Relaxed structures: Pbam PbZrO3(011) on 6H SiC(10-10)

1 cell of PbZrO3(011) on 2 of SiC(10-10), with [100] along [1-210]; the film is strained by +5.0% and +4.6% in the plane and −3.2% along its normal. The learned potential PET-MAD placed the film on the substrate, for up to three pairs of terminations. DFT then relaxed up to 6 Å on each side of the interface, with the rest of the substrate held and the rest of the film rigid, and the same atoms of each slab alone.

The strained slab of Pbam PbZrO3(011) alone (72 O, 24 Pb and 24 Zr atoms), relaxed in r2SCAN+rVV10:
120
Lattice="6.1485 0 0 0 15.0858 0 0 0 33.6" pbc="T T F"
O 0.712 2.622 6.619
O 1.89 10.509 7.112
Pb 0.647 4.752 7.365
Pb 1.889 12.675 7.532
O 4.113 12.882 7.875
O 4.721 5.074 8.146
Zr 1.094 1.57 8.165
Zr 1.331 9.027 8.23
O 5.845 7.837 8.301
O 2.714 0.448 8.616
O 2.803 7.779 8.617
O 5.736 0.452 8.742
O 1.267 3.286 9.238
Zr 4.414 6.789 9.278
Zr 4.275 14.331 9.309
Pb 4.369 11.08 9.351
Pb 4.027 3.399 9.594
O 0.829 10.233 9.725
O 2.481 12.745 9.924
O 5.49 12.779 10.326
O 3.033 5.258 10.494
O 6.026 5.683 10.541
O 4.595 8.09 10.981
Zr 1.12 4.205 11.148
Zr 1.233 11.681 11.131
Pb 0.76 7.793 11.222
O 3.978 0.154 11.252
Pb 1.681 0.435 11.31
O 5.706 2.887 11.712
O 2.601 2.655 11.767
O 2.742 10.556 12.008
O 5.784 10.705 12.261
O 1.051 13.293 12.53
Zr 4.383 1.682 12.699
Pb 3.872 5.594 12.717
Zr 4.158 9.23 12.703
Pb 4.71 12.955 12.697
O 1.488 5.218 12.897
O 5.966 7.866 13.309
O 2.923 7.718 13.415
O 2.534 0.597 13.677
O 5.63 0.441 13.775
O 3.961 3.102 14.19
Pb 1.583 2.727 14.374
Zr 1.068 6.634 14.39
Pb 0.747 10.469 14.393
Zr 1.297 14.175 14.386
O 4.447 10.154 14.548
O 5.833 12.683 14.918
O 2.728 12.849 15.047
O 5.795 5.47 15.3
O 2.749 5.621 15.43
O 1.377 8.159 15.8
Pb 4.657 0.502 15.98
Zr 4.369 4.139 15.96
Pb 3.82 7.851 15.951
Zr 4.142 11.676 15.958
O 0.887 0.13 16.155
O 2.561 2.776 16.57
O 5.606 2.632 16.674
O 5.989 10.59 16.936
O 2.892 10.445 17.037
O 4.566 13.099 17.448
Zr 1.31 1.544 17.649
Zr 1.08 9.083 17.643
Pb 0.798 12.719 17.632
Pb 1.632 5.37 17.654
O 4.074 5.066 17.804
O 2.693 7.591 18.174
O 5.798 7.759 18.306
O 2.724 0.37 18.558
O 5.772 0.536 18.688
O 1.004 3.067 19.059
Pb 4.71 2.774 19.213
Zr 4.383 6.586 19.215
Pb 3.872 10.498 19.233
Zr 4.158 14.134 19.219
O 1.488 10.122 19.413
O 5.966 12.771 19.826
O 2.923 12.623 19.931
O 2.534 5.501 20.193
O 5.63 5.346 20.291
O 3.961 8.007 20.706
Pb 0.747 0.287 20.909
Zr 1.297 3.993 20.902
Pb 1.583 7.632 20.891
Zr 1.068 11.539 20.907
O 4.447 15.058 21.064
O 5.819 2.546 21.352
O 2.716 2.686 21.624
O 2.845 10.57 21.835
O 5.876 10.343 21.874
Pb 3.764 12.819 22.308
O 1.463 13.068 22.345
Pb 4.694 5.433 22.381
Zr 4.208 1.527 22.485
Zr 4.33 9.027 22.458
O 0.859 5.136 22.623
O 5.562 7.533 23.058
O 2.412 7.973 23.115
O 6.126 0.466 23.268
O 2.985 0.398 23.628
O 4.657 2.93 23.939
Pb 1.44 9.838 24.033
Pb 1.004 2.211 24.239
Zr 1.035 6.441 24.324
Zr 1.204 14.016 24.283
O 4.189 9.955 24.366
O 5.874 12.816 24.86
O 2.636 5.435 24.985
O 2.747 12.79 24.988
O 5.752 5.393 25.306
Zr 4.121 4.201 25.384
Zr 4.376 11.682 25.429
O 0.736 8.159 25.457
O 1.345 0.395 25.709
Pb 3.557 0.617 26.083
Pb 4.817 8.505 26.259
O 3.57 2.772 26.568
O 4.747 10.639 26.989

The interface (84 C, 72 O, 24 Pb, 84 Si and 24 Zr atoms), relaxed in r2SCAN+rVV10:
288
Lattice="6.1485 0 0 0 15.0858 0 0 0 53.76" pbc="T T F"
Si 3.066 12.787 7.159
Si 6.14 12.787 7.159
C 1.531 11.799 7.734
C 4.605 11.799 7.734
Si 1.53 9.98 7.98
Si 4.604 9.98 7.98
C 1.536 5.955 8.481
C 4.61 5.955 8.481
C 3.067 9.108 8.452
C 6.142 9.108 8.452
Si 0.001 0.016 8.687
Si 3.075 0.016 8.687
C 3.073 1.814 8.686
C 6.147 1.814 8.686
Si 3.071 7.008 8.709
Si 6.146 7.008 8.709
Si 1.535 2.582 9.29
Si 4.609 2.582 9.29
C 1.535 4.7 9.402
C 4.61 4.7 9.402
C 1.538 14.396 9.514
C 4.612 14.396 9.514
Si 1.537 12.525 9.573
Si 4.611 12.525 9.573
Si 3.074 9.995 10.449
Si 6.148 9.995 10.449
C 0 11.881 10.413
C 3.074 11.881 10.413
Si 3.073 5.052 10.488
Si 6.147 5.052 10.488
C 0.001 6.914 10.566
C 3.075 6.914 10.566
C 1.538 1.963 11.242
C 4.612 1.963 11.242
Si 1.538 0.061 11.286
Si 4.612 0.061 11.286
C 1.537 9.413 11.302
C 4.611 9.413 11.302
Si 1.537 7.526 11.362
Si 4.611 7.526 11.362
Si 0 2.513 12.168
Si 3.074 2.513 12.168
C 0 4.388 12.222
C 3.074 4.388 12.222
Si 0 12.585 12.214
Si 3.074 12.585 12.214
C 0.001 14.475 12.176
C 3.075 14.475 12.176
Si 1.537 5.031 13.097
Si 4.611 5.031 13.097
C 1.537 6.916 13.097
C 4.611 6.916 13.097
Si 1.537 10.062 13.097
Si 4.611 10.062 13.097
C 1.537 11.948 13.097
C 4.611 11.948 13.097
Si 0 0.004 13.984
Si 3.074 0.004 13.984
C 0 1.895 13.984
C 3.074 1.895 13.984
Si 0 7.547 13.984
Si 3.074 7.547 13.984
C 0 9.438 13.984
C 3.074 9.438 13.984
Si 1.537 2.519 14.872
Si 4.611 2.519 14.872
C 1.537 4.405 14.872
C 4.611 4.405 14.872
Si 1.537 12.574 14.872
Si 4.611 12.574 14.872
C 1.537 14.459 14.872
C 4.611 14.459 14.872
Si 0 5.031 15.759
Si 3.074 5.031 15.759
C 0 6.916 15.759
C 3.074 6.916 15.759
Si 0 10.062 15.759
Si 3.074 10.062 15.759
C 0 11.948 15.759
C 3.074 11.948 15.759
Si 1.537 0.004 16.646
Si 4.611 0.004 16.646
C 1.537 1.895 16.646
C 4.611 1.895 16.646
Si 1.537 7.547 16.646
Si 4.611 7.547 16.646
C 1.537 9.438 16.646
C 4.611 9.438 16.646
Si 0 2.519 17.534
Si 3.074 2.519 17.534
C 0 4.405 17.534
C 3.074 4.405 17.534
Si 0 12.574 17.534
Si 3.074 12.574 17.534
C 0 14.459 17.534
C 3.074 14.459 17.534
Si 1.537 5.031 18.422
Si 4.611 5.031 18.422
C 1.537 6.916 18.422
C 4.611 6.916 18.422
Si 1.537 10.062 18.422
Si 4.611 10.062 18.422
C 1.537 11.948 18.422
C 4.611 11.948 18.422
Si 0 0.004 19.309
Si 3.074 0.004 19.309
C 0 1.895 19.309
C 3.074 1.895 19.309
Si 0 7.547 19.309
Si 3.074 7.547 19.309
C 0 9.438 19.309
C 3.074 9.438 19.309
Si 1.537 2.519 20.196
Si 4.611 2.519 20.196
C 1.537 4.405 20.196
C 4.611 4.405 20.196
Si 1.537 12.574 20.196
Si 4.611 12.574 20.196
C 1.537 14.459 20.196
C 4.611 14.459 20.196
Si 0.001 5.05 21.04
Si 3.073 5.058 21.037
C 0.008 6.923 21.067
C 3.074 6.928 21.075
Si 0.011 10.088 21.138
Si 3.076 10.084 21.117
C 0.002 11.974 21.112
C 3.078 11.965 21.083
Si 1.534 7.61 21.949
Si 4.624 7.597 21.933
C 1.515 1.867 21.962
C 4.603 1.867 21.972
C 1.56 9.474 22.034
C 4.606 9.453 21.995
Si 1.516 15.043 22.003
Si 4.611 15.043 21.983
Si 3.056 2.519 22.777
Si 6.132 2.508 22.82
C 3.069 4.391 22.778
C 6.143 4.379 22.79
Si 3.085 12.512 22.933
C 3.077 14.434 22.854
C 6.12 14.45 22.94
Si 0.009 12.519 22.996
Si 1.531 5.05 23.596
Si 4.609 5.044 23.61
C 1.512 6.89 23.701
C 4.647 6.891 23.673
C 1.572 11.924 23.783
C 4.608 11.868 23.785
Si 4.639 9.999 23.882
Si 1.545 10.061 24.001
Si 3.087 7.529 24.457
C 3.02 1.915 24.569
Si 0.001 7.574 24.612
Si 3.096 15.063 24.592
C 6.11 1.926 24.689
C 0.004 9.344 24.658
Si 6.003 15.044 24.747
C 3.111 9.3 24.809
Si 1.521 2.683 25.199
C 1.562 4.49 25.414
C 4.577 4.482 25.38
Si 4.523 2.587 25.492
C 1.517 14.604 25.534
C 4.486 14.741 25.752
Si 3.089 5.5 25.977
O 6.128 6.742 26.13
Pb 4.145 12.253 26.116
Si 6.133 5.086 26.19
O 1.705 14.593 26.816
Zr 3.417 8.523 27.395
Zr 3.568 0.581 27.624
O 0.102 12.068 27.582
O 0.013 4.472 27.678
Pb 3.58 3.851 28.047
O 1.97 1.952 28.137
O 1.916 9.46 28.077
O 4.916 9.419 28.198
O 5.031 1.639 28.637
Zr 0.289 10.61 28.857
Pb 0.19 13.877 28.888
O 3.775 14.19 28.916
O 3.212 7.013 28.968
Zr 0.47 2.978 29.134
Pb 0.891 6.747 29.229
O 1.843 4.477 29.808
O 4.865 4.284 29.892
O 2.038 11.742 30.072
O 5.239 11.889 30.157
O 0.717 9.113 30.523
Zr 3.641 5.675 30.736
Pb 3.025 9.629 30.675
Zr 3.434 13.104 30.691
Pb 3.909 1.536 30.939
O 0.347 2.121 30.939
O 2.057 14.552 31.396
O 5 14.679 31.389
O 1.902 6.682 31.605
O 5.053 6.829 31.598
O 3.318 4.246 32.228
Zr 0.58 0.582 32.303
Pb 0.907 4.394 32.301
Zr 0.355 8.12 32.307
Pb 0.07 11.755 32.321
O 3.833 12.132 32.501
O 2.163 9.483 32.913
O 5.268 9.631 33.018
O 4.88 1.667 33.28
O 1.827 1.822 33.378
O 0.159 14.247 33.793
Zr 3.643 3.175 33.99
Pb 3.092 6.881 33.996
Zr 3.413 10.715 33.994
Pb 3.929 14.622 33.978
O 0.644 7.196 34.152
O 2.03 4.666 34.522
O 5.073 4.5 34.651
O 1.992 11.88 34.904
O 5.095 11.729 35.034
O 3.723 9.191 35.403
Pb 0.854 1.762 35.584
Zr 0.339 5.673 35.561
Pb 0.017 9.498 35.555
Zr 0.566 13.21 35.564
O 3.232 2.134 35.758
O 4.907 14.573 36.174
O 1.803 14.717 36.277
O 2.187 6.759 36.539
O 5.238 6.904 36.64
O 0.763 4.251 37.051
Pb 3.144 4.631 37.236
Zr 3.426 8.267 37.247
Zr 3.655 0.72 37.253
Pb 3.977 11.979 37.257
O 0.271 12.284 37.407
O 5.039 9.758 37.778
O 1.996 9.59 37.91
O 5.069 1.894 38.162
O 1.97 1.728 38.292
O 3.349 14.282 38.663
Zr 0.355 3.215 38.823
Pb 0.07 6.851 38.837
Zr 0.58 10.763 38.819
Pb 0.907 14.576 38.817
O 3.833 7.227 39.017
O 2.163 4.579 39.429
O 5.268 4.727 39.534
O 4.88 11.848 39.796
O 1.827 12.004 39.895
O 0.159 9.343 40.309
Pb 3.092 1.976 40.512
Zr 3.413 5.811 40.51
Pb 3.929 9.718 40.494
Zr 3.643 13.356 40.506
O 0.644 2.291 40.668
O 2.016 14.803 40.956
O 5.062 14.664 41.228
O 5.191 6.779 41.438
O 2.073 7.006 41.478
O 3.809 4.282 41.948
Pb 6.11 4.53 41.911
Pb 0.891 11.916 41.985
Zr 0.405 0.737 42.088
Zr 0.527 8.322 42.062
O 3.205 12.213 42.227
O 4.758 9.377 42.719
O 1.759 9.816 42.661
O 2.323 1.798 42.872
O 5.331 1.865 43.232
O 0.854 14.42 43.543
Pb 3.786 7.511 43.637
Pb 3.35 0.053 43.842
Zr 3.549 3.334 43.887
Zr 3.381 10.909 43.928
O 0.386 7.394 43.97
O 2.071 4.533 44.463
O 5.093 4.56 44.592
O 4.981 11.915 44.589
O 1.949 11.957 44.909
Zr 0.573 5.667 45.033
Zr 0.318 13.149 44.988
O 3.082 9.191 45.06
O 3.691 1.869 45.312
Pb 5.902 1.647 45.686
Pb 1.014 8.845 45.863
O 5.916 14.578 46.171
O 0.944 6.711 46.593

The interface (84 C, 72 O, 24 Pb, 84 Si and 24 Zr atoms), relaxed in r2SCAN+rVV10:
288
Lattice="6.1485 0 0 0 15.0858 0 0 0 53.76" pbc="T T F"
Si 1.538 5.045 7.458
Si 4.612 5.045 7.458
C 1.537 11.921 7.481
C 4.611 11.921 7.481
C 1.533 6.829 7.598
C 4.607 6.829 7.598
Si 1.532 10.199 7.727
Si 4.606 10.199 7.727
Si 3.07 7.479 8.28
Si 6.144 7.479 8.28
C 3.069 9.378 8.314
C 6.144 9.378 8.314
C 0.001 1.846 8.493
C 3.075 1.846 8.493
Si 3.073 0.132 8.618
Si 6.147 0.132 8.618
Si 1.537 2.516 9.192
Si 4.612 2.516 9.192
Si 1.536 12.536 9.19
Si 4.611 12.536 9.19
C 1.537 14.413 9.22
C 4.611 14.413 9.22
C 1.538 4.379 9.261
C 4.613 4.379 9.261
Si 0.001 5.031 10.126
Si 3.075 5.031 10.126
C 3.073 6.912 10.137
C 6.147 6.912 10.137
C 3.073 11.944 10.131
C 6.148 11.944 10.131
Si 3.073 10.065 10.153
Si 6.147 10.065 10.153
C 1.537 1.903 11.04
C 4.611 1.903 11.04
Si 1.535 7.527 11.008
Si 4.609 7.527 11.008
C 1.536 9.428 11.011
C 4.61 9.428 11.011
Si 1.537 0.032 11.05
Si 4.611 0.032 11.05
Si -0.001 2.523 11.903
Si 3.074 2.523 11.903
C 0.001 4.409 11.91
C 3.075 4.409 11.91
Si 0 12.567 11.901
Si 3.074 12.567 11.901
C 0 14.45 11.9
C 3.074 14.45 11.9
Si 1.537 5.031 12.793
Si 4.611 5.031 12.793
C 1.537 6.916 12.793
C 4.611 6.916 12.793
Si 1.537 10.062 12.793
Si 4.611 10.062 12.793
C 1.537 11.948 12.793
C 4.611 11.948 12.793
Si 0 0.004 13.68
Si 3.074 0.004 13.68
C 0 1.895 13.68
C 3.074 1.895 13.68
Si 0 7.547 13.68
Si 3.074 7.547 13.68
C 0 9.438 13.68
C 3.074 9.438 13.68
Si 1.537 2.519 14.568
Si 4.611 2.519 14.568
C 1.537 4.405 14.568
C 4.611 4.405 14.568
Si 1.537 12.574 14.568
Si 4.611 12.574 14.568
C 1.537 14.459 14.568
C 4.611 14.459 14.568
Si 0 5.031 15.455
Si 3.074 5.031 15.455
C 0 6.916 15.455
C 3.074 6.916 15.455
Si 0 10.062 15.455
Si 3.074 10.062 15.455
C 0 11.948 15.455
C 3.074 11.948 15.455
Si 1.537 0.004 16.343
Si 4.611 0.004 16.343
C 1.537 1.895 16.343
C 4.611 1.895 16.343
Si 1.537 7.547 16.343
Si 4.611 7.547 16.343
C 1.537 9.438 16.343
C 4.611 9.438 16.343
Si 0 2.519 17.23
Si 3.074 2.519 17.23
C 0 4.405 17.23
C 3.074 4.405 17.23
Si 0 12.574 17.23
Si 3.074 12.574 17.23
C 0 14.459 17.23
C 3.074 14.459 17.23
Si 1.537 5.031 18.118
Si 4.611 5.031 18.118
C 1.537 6.916 18.118
C 4.611 6.916 18.118
Si 1.537 10.062 18.118
Si 4.611 10.062 18.118
C 1.537 11.948 18.118
C 4.611 11.948 18.118
Si 0 0.004 19.005
Si 3.074 0.004 19.005
C 0 1.895 19.005
C 3.074 1.895 19.005
Si 0 7.547 19.005
Si 3.074 7.547 19.005
C 0 9.438 19.005
C 3.074 9.438 19.005
Si 1.537 2.519 19.893
Si 4.611 2.519 19.893
C 1.537 4.405 19.893
C 4.611 4.405 19.893
Si 1.537 12.574 19.893
Si 4.611 12.574 19.893
C 1.537 14.459 19.893
C 4.611 14.459 19.893
Si 3.079 5.032 20.747
Si 6.135 5.035 20.811
C 3.077 6.91 20.784
C 6.144 6.914 20.801
Si -0.001 10.048 20.794
Si 3.081 10.055 20.783
C 3.078 11.942 20.774
C 6.144 11.948 20.776
Si 1.531 -0.001 21.68
C 1.537 1.899 21.689
C 4.628 1.885 21.666
Si 1.549 7.548 21.675
Si 4.597 7.555 21.693
C 1.549 9.43 21.655
C 4.609 9.436 21.673
Si 4.618 15.077 21.674
Si 3.105 2.511 22.53
C 3.083 4.389 22.466
Si 0.009 12.589 22.532
Si 3.081 12.565 22.548
C 3.075 14.443 22.531
Si 6.137 2.538 22.564
C 6.108 4.409 22.647
C 6.145 14.497 22.599
Si 1.592 5.006 23.367
C 1.544 11.92 23.399
C 4.599 11.912 23.448
Si 4.49 5.029 23.545
C 1.562 6.862 23.481
C 4.572 6.893 23.513
Si 1.56 10.031 23.459
Si 4.617 10.028 23.501
Si 0.003 7.632 24.081
C 0.028 9.367 24.216
C 3.151 1.806 24.332
C 3.082 9.436 24.294
Si 3.08 15.019 24.326
C 6.124 2.021 24.414
Si 6.135 0.074 24.464
Si 3.052 7.566 24.492
Si 1.637 2.593 24.932
Si 5.067 12.723 25.034
Si 1.322 12.67 25.058
C 2.252 4.345 25.167
C 3.823 4.414 25.232
C 4.589 14.418 25.189
C 1.539 14.489 25.199
Si 4.566 2.682 25.336
O 1.496 5.15 26.011
O 2.307 12.158 26.278
Pb 2.745 9.793 26.588
O 4.873 2.312 26.927
Zr 2.398 6.441 27.246
O 5.027 9.972 27.269
Zr 2.296 14.076 27.359
Pb 2.315 2.437 27.742
O 0.856 0.259 27.982
O 0.917 7.452 28.064
O 3.666 0.152 28.172
O 4.002 7.289 28.194
O 2.58 4.75 28.547
Pb 5.291 11.789 28.567
Zr 5.326 1.185 28.699
Zr 5.541 8.627 28.653
Pb 4.953 4.745 28.829
O 1.932 12.803 28.901
O 0.797 2.665 29.521
O 0.5 10.271 29.584
O 3.976 2.64 29.674
O 3.716 10.216 29.663
O 5.555 15.076 30.337
Pb 2.773 7.942 30.435
Zr 2.257 11.419 30.374
Zr 2.114 4.008 30.504
O 5.142 7.908 30.61
Pb 1.82 14.882 30.562
O 3.782 5.286 30.958
O 0.672 5.258 31.103
O 3.64 12.702 31.323
O 0.666 12.567 31.479
O 1.97 9.904 31.878
Pb 4.845 2.467 32.028
Zr 5.355 6.379 32.01
Pb 5.682 10.191 32.008
Zr 5.13 13.917 32.014
O 2.46 2.843 32.208
O 0.79 0.195 32.62
O 3.895 0.343 32.725
O 3.507 7.464 32.987
O 0.453 7.619 33.086
O 4.934 4.959 33.501
Zr 2.04 1.426 33.701
Pb 2.556 5.334 33.685
Zr 2.27 8.972 33.697
Pb 1.719 12.678 33.703
O 5.419 12.993 33.859
O 0.657 10.463 34.229
O 3.7 10.297 34.358
O 0.619 2.591 34.611
O 3.721 2.44 34.741
O 2.35 14.988 35.11
Pb 4.793 0.209 35.262
Zr 5.341 3.921 35.271
Pb 5.63 7.559 35.291
Zr 5.114 11.47 35.268
O 1.859 7.931 35.465
O 3.533 5.284 35.881
O 0.43 5.429 35.984
O 0.814 12.556 36.246
O 3.865 12.701 36.348
O 5.538 10.048 36.758
Pb 1.771 10.428 36.943
Pb 2.604 2.69 36.964
Zr 2.282 6.517 36.96
Zr 2.053 14.064 36.954
O 5.046 2.995 37.114
O 3.666 0.47 37.485
O 0.622 0.301 37.617
O 3.696 7.691 37.869
O 0.596 7.525 37.999
O 1.976 4.993 38.37
Zr 5.355 1.474 38.526
Pb 5.682 5.287 38.524
Zr 5.13 9.012 38.53
Pb 4.845 12.648 38.544
O 2.46 13.024 38.724
O 0.79 10.376 39.136
O 3.895 10.524 39.241
O 3.507 2.559 39.503
O 0.453 2.715 39.602
O 4.934 0.054 40.017
Pb 2.556 0.429 40.201
Zr 2.27 4.067 40.213
Pb 1.719 7.773 40.219
Zr 2.04 11.608 40.217
O 5.419 8.088 40.375
O 0.643 5.515 40.663
O 3.689 5.375 40.935
O 3.818 12.576 41.145
O 0.7 12.803 41.185
Pb 4.737 10.327 41.618
Pb 5.666 2.628 41.692
O 2.436 10.079 41.656
Zr 5.181 6.534 41.795
Zr 5.302 14.12 41.769
O 1.832 2.925 41.934
O 3.385 0.088 42.426
O 0.386 0.528 42.368
O 0.95 7.595 42.579
O 3.958 7.662 42.939
O 5.63 5.131 43.25
Pb 2.413 13.308 43.344
Pb 1.977 5.85 43.55
Zr 2.008 1.62 43.635
Zr 2.176 9.131 43.594
O 5.162 13.191 43.677
O 0.698 10.33 44.17
O 3.608 2.626 44.296
O 3.72 10.357 44.299
O 0.576 2.668 44.617
Zr 5.093 3.86 44.695
Zr 5.348 11.464 44.74
O 1.709 14.988 44.767
O 2.318 7.666 45.02
Pb 4.529 7.444 45.393
Pb 5.79 14.642 45.57
O 4.543 5.289 45.879
O 5.719 12.508 46.3
